Relaxed surfaces of GdBi11Sr12Cu12S36 (Pm)

Miller indices refer to the conventional cell with roughly a = 10.6 Å, b = 12.0 Å, c = 12.9 Å, beta = 90.0°. A slab's termination, or an adsorbate's site, needn't be the most stable one. Unless it was free, the lattice is the bulk crystal's, which may come from another functional.

A (011) slab (22 Bi, 24 Cu, 2 Gd, 72 S and 24 Sr atoms, net moment 14 μB), relaxed in r2SCAN with the first 72 atoms held:
144
Lattice="10.5828 0 0 -0.02 17.6163 0 0 0 32.4915" pbc="T T F"
S 9.514 1.064 12.043
Bi 0.219 6.963 12.017
S 6.362 9.877 12.033
Bi 5.074 15.775 12.022
S 5.808 0.904 12.227
S 10.084 9.717 12.184
S 8.045 6.39 12.548
S 7.84 15.202 12.547
Sr 7.564 3.407 12.587
Sr 8.328 12.21 12.592
Cu 8.128 8.743 13.09
Cu 7.732 17.58 13.131
Cu 2.834 8.176 13.61
Cu 2.464 17.034 13.651
S 2.565 1.725 14.144
Sr 3.045 4.702 14.102
S 2.752 10.527 14.149
Sr 2.284 13.526 14.101
S 4.789 7.198 14.512
S 0.516 16.01 14.508
Bi 10.392 1.148 14.677
S 1.073 7.034 14.661
Bi 5.51 9.95 14.683
S 4.227 15.886 14.651
Gd 5.112 0.872 14.932
Bi 0.217 9.671 14.94
S 9.514 3.768 14.966
S 6.362 12.586 14.962
S 5.808 3.572 15.111
S 10.084 12.423 15.109
S 7.793 0.278 15.482
Sr 7.539 6.096 15.525
S 8.042 9.092 15.477
Sr 8.332 14.915 15.522
Cu 7.752 2.597 15.978
Cu 8.128 11.444 16.01
Cu 2.484 2.036 16.481
Cu 2.834 10.881 16.535
Sr 3.042 7.41 17.032
Sr 2.26 16.219 17.031
S 2.565 4.418 17.076
S 2.755 13.234 17.078
S 0.536 1.102 17.436
S 4.789 9.905 17.44
S 4.247 0.949 17.549
Bi 10.387 3.853 17.614
S 1.073 9.744 17.592
Bi 5.509 12.658 17.609
Bi 5.094 3.562 17.864
S 9.532 6.485 17.887
Bi 0.219 12.375 17.868
S 6.361 15.289 17.891
S 5.811 6.321 18.039
S 10.08 15.131 18.038
Sr 8.352 0.006 18.449
S 7.86 2.994 18.394
S 8.045 11.801 18.398
Sr 7.539 8.81 18.459
Cu 7.768 5.346 18.941
Cu 8.128 14.152 18.943
Cu 2.485 4.783 19.462
Cu 2.837 13.589 19.464
Sr 2.304 1.314 19.944
S 2.565 7.133 20.011
Sr 3.045 10.121 19.959
S 2.755 15.94 20.004
S 0.528 3.808 20.364
S 4.794 12.611 20.368
S 4.251 3.645 20.514
Bi 10.387 6.553 20.533
S 1.073 12.453 20.515
Bi 5.509 15.366 20.536
Cu 2.912 2.966 8.247
S 2.858 5.231 8.167
Cu 2.38 11.774 8.239
S 2.438 14.039 8.168
Sr 2.205 8.124 8.417
Sr 3.077 16.93 8.422
S 0.44 10.597 8.546
S 4.852 1.785 8.554
S 1.194 1.617 8.781
S 4.103 10.428 8.764
Bi 5.631 4.385 8.923
Bi 10.238 13.188 8.919
Bi 0.397 4.125 9.113
S 6.391 7.255 9.108
Bi 4.894 12.939 9.107
S 9.478 16.072 9.11
S 10.156 7.009 9.303
S 5.712 15.814 9.297
S 8.129 3.605 9.63
Cu 8.157 5.893 9.559
Sr 8.429 9.412 9.634
S 7.749 12.417 9.633
Cu 7.715 14.705 9.556
Sr 7.443 0.602 9.651
Cu 2.837 5.419 10.514
Cu 2.462 14.233 10.517
Sr 3.078 1.897 11.204
Sr 2.233 10.707 11.198
S 2.75 7.747 11.251
S 2.552 16.556 11.261
S 4.846 4.442 11.412
S 0.451 13.258 11.405
S 1.09 4.263 11.637
S 4.209 13.069 11.633
Bi 5.641 7.296 11.659
Bi 10.234 16.096 11.656
Bi 4.99 6.279 20.84
S 6.402 0.449 20.912
Bi 0.354 15.034 20.903
S 5.814 9.051 20.99
S 9.537 9.26 20.986
S 10.154 0.269 21.142
Sr 8.374 2.816 21.347
S 7.87 5.778 21.292
Sr 7.54 11.614 21.343
S 8.041 14.575 21.308
Cu 7.734 8.17 22.044
Cu 8.132 16.902 22.036
S 2.854 1.114 22.917
Sr 2.219 4.137 22.905
Sr 3.173 12.903 22.928
Cu 2.361 7.647 23.033
S 2.493 9.912 22.984
Cu 2.859 16.443 22.991
S 0.433 6.486 23.257
S 4.861 15.327 23.254
Bi 5.716 0.579 23.439
Bi 10.348 9.47 23.447
S 1.114 15.06 23.443
S 4.219 6.415 23.454
Gd 5.085 9.061 23.542
Bi 0.366 0.349 23.625
S 6.502 3.097 23.786
S 9.408 11.89 23.815
S 10.17 2.935 23.992
S 5.772 11.66 23.996
Sr 8.382 5.407 24.127
Sr 7.458 14.191 24.135
Cu 8.232 1.753 24.308
Cu 7.728 10.504 24.301
S 7.553 8.264 24.371
S 8.133 17.1 24.385

A (011) slab (22 Bi, 24 Cu, 2 Gd, 72 S and 24 Sr atoms, net moment 14 μB), relaxed in r2SCAN with the first 72 atoms held:
144
Lattice="10.5828 0 0 -0.02 17.6163 0 0 0 32.4832" pbc="T T F"
Bi 0.219 4.253 11.957
S 6.361 7.167 11.981
Bi 5.074 13.056 11.953
S 9.512 15.979 11.977
S 10.08 7.009 12.127
S 5.791 15.815 12.129
Sr 7.539 0.688 12.549
S 8.045 3.678 12.488
Sr 8.332 9.499 12.538
S 7.84 12.488 12.484
Cu 8.128 6.03 13.033
Cu 7.748 14.84 13.03
Cu 2.837 5.467 13.553
Cu 2.465 14.277 13.551
Sr 3.045 1.998 14.049
Sr 2.284 10.808 14.034
S 2.755 7.818 14.093
S 2.545 16.627 14.101
S 4.794 4.489 14.458
S 0.508 13.302 14.453
S 1.073 4.33 14.605
Bi 5.509 7.244 14.626
S 4.231 13.139 14.604
Bi 10.367 16.047 14.623
S 9.514 1.064 14.914
Bi 0.219 6.963 14.888
S 6.362 9.877 14.904
Bi 5.074 15.775 14.893
S 5.808 0.904 15.098
S 10.084 9.717 15.055
S 8.045 6.39 15.419
S 7.84 15.202 15.418
Sr 7.564 3.407 15.458
Sr 8.328 12.21 15.463
Cu 8.128 8.743 15.961
Cu 7.732 17.58 16.002
Cu 2.834 8.176 16.481
Cu 2.464 17.034 16.522
S 2.565 1.725 17.014
Sr 3.045 4.702 16.973
S 2.752 10.527 17.019
Sr 2.284 13.526 16.972
S 4.789 7.198 17.383
S 0.516 16.01 17.379
Bi 10.392 1.148 17.548
S 1.073 7.034 17.532
S 4.227 15.886 17.522
Bi 5.51 9.95 17.554
Gd 5.112 0.872 17.803
S 9.514 3.768 17.836
Bi 0.217 9.671 17.811
S 6.362 12.586 17.833
S 5.808 3.572 17.982
S 10.084 12.423 17.98
S 8.042 9.092 18.347
S 7.793 0.278 18.353
Sr 7.539 6.096 18.396
Sr 8.332 14.915 18.393
Cu 7.752 2.597 18.848
Cu 8.128 11.444 18.881
Cu 2.484 2.036 19.352
Cu 2.834 10.881 19.405
S 2.565 4.418 19.947
Sr 3.042 7.41 19.903
S 2.755 13.234 19.949
Sr 2.26 16.219 19.902
S 0.536 1.102 20.307
S 4.789 9.905 20.311
S 4.247 0.949 20.42
Bi 10.387 3.853 20.485
S 1.073 9.744 20.463
Bi 5.509 12.658 20.48
S 2.872 2.517 8.112
Cu 2.941 0.25 8.182
Cu 2.31 9.076 8.183
S 2.612 11.3 8.17
Sr 2.291 5.435 8.361
Sr 3.076 14.208 8.365
S 0.437 7.865 8.468
S 4.852 16.671 8.49
S 4.1 7.808 8.689
S 1.191 16.531 8.707
Bi 10.298 10.452 8.822
Bi 5.656 1.659 8.867
S 9.491 13.363 9.036
Bi 0.416 1.427 9.053
S 6.399 4.533 9.052
S 10.178 4.304 9.238
Gd 4.98 10.286 9.151
S 5.725 13.004 9.183
Cu 7.753 11.976 9.421
Cu 8.179 3.178 9.491
S 7.717 9.704 9.503
S 8.142 0.888 9.585
Sr 8.424 6.688 9.58
Sr 7.43 15.493 9.585
Cu 2.84 2.715 10.46
Cu 2.433 11.527 10.501
Sr 2.261 8.009 11.148
Sr 3.057 16.807 11.146
S 2.756 5.043 11.198
S 2.542 13.861 11.194
S 4.849 1.735 11.348
S 0.438 10.533 11.313
S 1.096 1.557 11.583
Bi 5.639 4.58 11.606
Bi 10.235 13.4 11.595
S 4.158 10.432 11.667
Bi 4.963 3.516 20.826
Bi 0.351 12.325 20.834
S 9.518 6.554 20.856
S 6.376 15.357 20.864
S 5.76 6.374 21.085
S 10.132 15.18 21.083
S 7.863 3.068 21.232
S 8.043 11.876 21.241
Sr 8.378 0.108 21.292
Sr 7.529 8.917 21.295
Cu 7.768 5.39 21.97
Cu 8.131 14.199 21.978
Sr 2.205 1.403 22.84
Cu 2.45 4.925 22.941
S 2.473 7.21 22.865
Sr 3.144 10.209 22.862
Cu 2.869 13.73 22.938
S 2.839 16.017 22.861
S 0.453 3.801 23.185
S 4.869 12.614 23.194
S 4.221 3.569 23.388
Bi 10.217 6.696 23.377
S 1.104 12.367 23.385
Bi 5.685 15.493 23.386
Bi 4.98 6.427 23.574
Bi 0.339 15.246 23.57
S 6.502 0.387 23.72
S 9.413 9.196 23.725
S 10.169 0.225 23.936
S 5.751 9.032 23.948
Sr 8.4 2.695 24.068
Sr 7.506 11.503 24.075
S 7.748 5.585 24.321
Cu 7.69 7.852 24.254
S 8.146 14.397 24.328
Cu 8.21 16.664 24.251

A (11-1) slab (22 Bi, 24 Cu, 2 Gd, 72 S and 24 Sr atoms, net moment 14 μB), relaxed in r2SCAN with the first 82 atoms held:
144
Lattice="15.9713 0 0 -7.0256 15.1759 0 0 0 31.8074" pbc="T T F"
S 4.143 0.975 11.968
S 14.648 1.202 11.981
S 8.248 8.97 12.206
Gd 5.572 14.567 12.319
S 2.799 8.858 12.441
S 3.639 12.573 12.627
Bi 0.829 6.826 12.771
S -1.836 12.424 12.869
S -1.23 4.981 13.103
S 9.292 5.243 13.109
Cu 2.37 14.455 13.2
Sr 4.464 3.682 13.423
Cu -2.396 6.996 13.422
Sr 0.98 11.212 13.416
S -5.729 13.972 13.542
S 10.821 1.132 13.606
Bi -0.914 14.937 13.623
S 5.641 6.461 13.675
Bi 10.309 7.844 13.699
S -0.849 8.814 13.776
Cu 2.846 0.609 13.913
Sr 11.943 3.929 13.93
Sr 8.433 11.571 13.891
Cu 7.079 8.342 14.142
S 7.124 2.359 14.225
S 1.676 2.623 14.228
Bi 15.589 0.777 14.546
S -4.739 10.355 14.454
S 5.783 10.244 14.694
S 6.582 13.935 14.846
Bi 3.815 8.207 15.023
S 1.164 13.81 15.105
Cu 12.3 0.624 15.39
S 1.758 6.364 15.355
S 12.277 6.627 15.364
Sr 7.461 5.063 15.648
Cu 0.583 8.375 15.668
Sr 3.947 12.585 15.691
S 4.29 0.182 15.799
Bi 9.099 1.14 15.886
S 13.759 2.525 15.906
S 8.626 7.843 15.926
Bi -2.677 9.223 15.949
S 2.133 10.193 16.03
Sr -4.549 12.955 16.14
Cu 5.882 2.009 16.204
Sr -1.039 5.307 16.181
Cu 10.069 9.723 16.393
S 10.111 3.742 16.477
S 4.68 3.981 16.507
S -1.749 11.739 16.708
Bi 2.617 2.166 16.807
S 8.772 11.623 16.943
S 0.642 0.128 17.131
Bi 6.802 9.59 17.275
S 11.171 0.015 17.353
S 4.744 7.75 17.603
S -0.71 8.009 17.614
Cu -0.654 2.027 17.686
Sr 10.426 6.442 17.918
Cu 3.573 9.762 17.92
Sr 6.946 13.974 17.913
S 7.273 1.551 18.055
Bi 12.093 2.53 18.132
S 0.782 3.91 18.163
S 11.615 9.222 18.177
Bi 0.307 10.607 18.199
S 5.124 11.578 18.285
Cu 8.77 3.346 18.381
Sr 1.945 6.694 18.433
Sr -1.562 14.337 18.396
Cu -2.919 11.104 18.642
S 13.102 5.122 18.723
S 7.636 5.35 18.736
S 1.236 13.117 18.96
Gd 5.585 3.538 19.073
S -4.213 13.006 19.195
S 3.653 1.545 19.382
Bi 9.787 10.974 19.526
S 14.148 1.395 19.623
S 7.729 9.128 19.857
S 2.28 9.391 19.864
S 2.287 6.542 7.749
Cu 0.582 5.849 9.034
Bi 4.018 5.369 9.127
S 4.303 11.165 9.081
S -0.421 3.864 9.187
Sr 13.459 1.918 9.424
Sr 2.333 8.932 9.462
S 4.661 14.931 9.744
S -5.772 15.12 9.711
Cu 5.633 12.872 9.781
S 5.203 7.534 9.877
Bi 2.689 12.914 10.137
S -0.228 7.602 10.303
S 0.547 11.199 10.319
Bi -2.051 5.455 10.602
S 11.666 3.741 10.764
S 6.361 3.878 10.906
Cu 8.467 14.469 10.991
Sr 1.234 2.459 11.227
Sr -1.937 9.859 11.317
S 7.268 12.607 11.3
Cu -0.335 13.044 11.323
Bi -4.2 14.016 11.349
S 2.732 5.065 11.437
Bi 7.203 6.197 11.499
S 0.803 14.975 11.466
Cu 10.947 5.711 11.553
S 12.107 7.63 11.606
Sr 5.555 10.19 11.611
Sr 8.865 2.516 11.724
Cu 4.119 6.992 11.902
Cu 2.369 3.401 19.936
Sr -2.44 7.851 20.105
Sr 0.905 0.202 20.184
S 10.28 2.744 20.218
Bi -0.786 4.172 20.326
Cu 11.444 4.66 20.281
S 3.759 5.28 20.329
S -1.404 10.567 20.385
Sr 8.354 0.523 20.508
Bi 3.59 11.531 20.482
Cu -0.266 12.496 20.502
S 8.086 12.924 20.531
Sr 5.159 7.925 20.614
S 0.07 6.487 20.931
Cu 6.863 11.058 20.862
S 10.731 6.632 21.067
Bi 8.463 4.902 21.223
S 6.636 2.789 21.507
S -1.149 14.348 21.501
Bi -3.279 12.646 21.689
S 1.239 2.84 21.928
S 5.137 10.423 22.146
Cu 9.735 12.714 22.054
S 10.668 10.64 22.161
Sr 4.102 1.434 22.365
Sr 8.924 8.44 22.398
S 6.828 6.499 22.63
Bi 2.444 4.995 22.665
S -4.894 14.41 22.724
Cu 5.793 4.528 22.786
S 4.126 3.81 24.09

A (111) slab (22 Bi, 24 Cu, 2 Gd, 72 S and 24 Sr atoms, net moment 14 μB), relaxed in r2SCAN with the first 83 atoms held:
144
Lattice="15.9713 0 0 6.999 15.1602 0 0 0 31.8387" pbc="T T F"
S 14.135 0.828 11.971
S 3.639 1.111 11.995
S 14.728 8.266 12.206
Bi 12.079 2.672 12.305
S 9.279 8.379 12.444
S 10.097 4.696 12.634
Bi 7.306 10.414 12.772
S 4.667 4.779 12.861
Cu 8.757 2.82 13.145
S 15.771 11.994 13.107
S 21.221 12.256 13.103
Sr 7.448 6.035 13.435
Cu 20.052 10.245 13.416
Sr 10.946 13.547 13.396
S 16.74 3.27 13.55
Gd 5.572 2.291 13.631
S 10.242 0.931 13.656
Bi 16.787 9.398 13.7
S 12.123 10.778 13.675
S 5.628 8.427 13.785
Cu 2.37 1.455 13.932
Sr 14.919 5.67 13.894
Sr 18.422 13.314 13.929
Cu 13.562 8.896 14.147
S 8.163 14.625 14.221
S 13.581 14.913 14.215
S 17.716 6.886 14.461
Bi 15.057 1.297 14.553
S 12.264 6.998 14.7
S 13.089 3.322 14.883
Bi 10.296 9.034 15.028
S 7.623 3.414 15.092
Cu 11.792 1.424 15.44
S 18.757 10.615 15.361
S 8.235 10.875 15.354
Sr 13.945 12.197 15.642
Sr 10.413 4.638 15.694
Cu 7.066 8.865 15.673
S 3.795 1.934 15.767
Bi 8.563 0.936 15.877
S 15.109 9.406 15.928
S 20.235 14.709 15.916
S 8.613 7.049 16.038
Bi 3.802 8.019 15.953
Cu 5.274 0.114 16.124
Sr 17.903 4.293 16.153
Sr 21.408 11.932 16.185
Cu 16.541 7.521 16.395
S 11.145 13.248 16.472
S 16.587 13.497 16.472
S 4.73 5.512 16.717
Bi 9.072 15.066 16.808
S 15.248 5.62 16.953
S 16.069 1.939 17.141
Bi 13.281 7.654 17.278
S 10.622 2.056 17.377
S 5.769 9.237 17.618
S 11.219 9.5 17.608
Cu 14.828 0.017 17.727
Cu 10.056 7.486 17.926
Sr 16.938 10.815 17.901
Sr 13.41 3.255 17.956
S 6.734 0.516 18.052
Bi 18.562 14.711 18.141
Bi 6.789 6.64 18.207
S 18.091 8.023 18.18
S 7.246 13.32 18.159
S 11.602 5.669 18.289
Sr 4.918 2.915 18.406
Sr 8.419 10.555 18.436
Cu 15.29 13.865 18.415
Cu 3.56 6.143 18.653
S 14.122 11.852 18.732
S 19.597 12.135 18.756
S 7.715 4.129 18.968
Bi 12.066 13.696 19.067
S 2.266 4.243 19.205
S 3.085 0.56 19.395
Bi 16.265 6.278 19.533
S 13.626 0.642 19.622
S 8.758 7.858 19.868
S 14.209 8.12 19.865
Cu 8.743 13.844 19.907
S 8.749 10.758 7.75
S 10.81 6.111 9.116
Cu 7.063 11.497 9.067
Bi 10.51 11.888 9.112
Sr 13.882 1.044 9.157
S 22.051 13.516 9.175
Sr 8.801 8.363 9.473
S 16.676 2.138 9.704
S 11.341 2.295 9.651
Cu 12.151 4.41 9.768
S 11.672 9.716 9.87
Bi 9.206 4.332 10.125
S 7.07 6.018 10.323
S 6.279 9.708 10.297
Bi 20.323 12.048 10.577
S 12.844 13.369 10.915
S 18.188 13.591 10.858
Cu 6.189 4.194 11.308
S 13.812 4.582 11.317
Sr 4.578 7.473 11.295
Sr 7.782 14.747 11.262
S 7.264 2.247 11.447
Bi 2.388 3.26 11.377
S 9.228 12.163 11.432
Cu 15.403 2.851 11.503
Bi 13.696 11.052 11.506
Cu 17.474 11.586 11.539
Sr 12.032 7.073 11.641
S 18.578 9.638 11.619
Sr 15.357 14.728 11.719
Cu 10.612 10.238 11.915
Sr 20.029 9.432 20.135
Sr 16.355 1.913 20.189
S 16.77 14.481 20.219
Cu 12.953 6.1 20.338
Cu 17.883 12.533 20.31
Gd 21.614 13.246 20.269
S 5.079 6.683 20.385
S 10.126 11.949 20.387
S 14.521 4.346 20.521
Cu 6.206 4.748 20.514
Bi 10.001 5.702 20.478
Sr 7.763 1.455 20.562
Sr 11.596 9.38 20.569
S 17.152 10.531 20.98
S 6.455 10.872 20.96
Bi 15.015 12.066 21.262
S 5.279 2.924 21.516
S 13.069 14.393 21.542
Bi 3.164 4.611 21.714
S 7.573 14.431 21.879
Cu 16.177 4.542 22.07
S 11.679 6.825 22.136
S 16.996 6.65 22.191
Sr 3.547 0.565 22.374
Bi 8.722 12.215 22.632
S 1.562 2.848 22.733
Sr 14.472 7.933 22.677
S 13.29 10.61 22.661
Cu 12.249 12.602 22.764
S 10.518 13.312 24.028
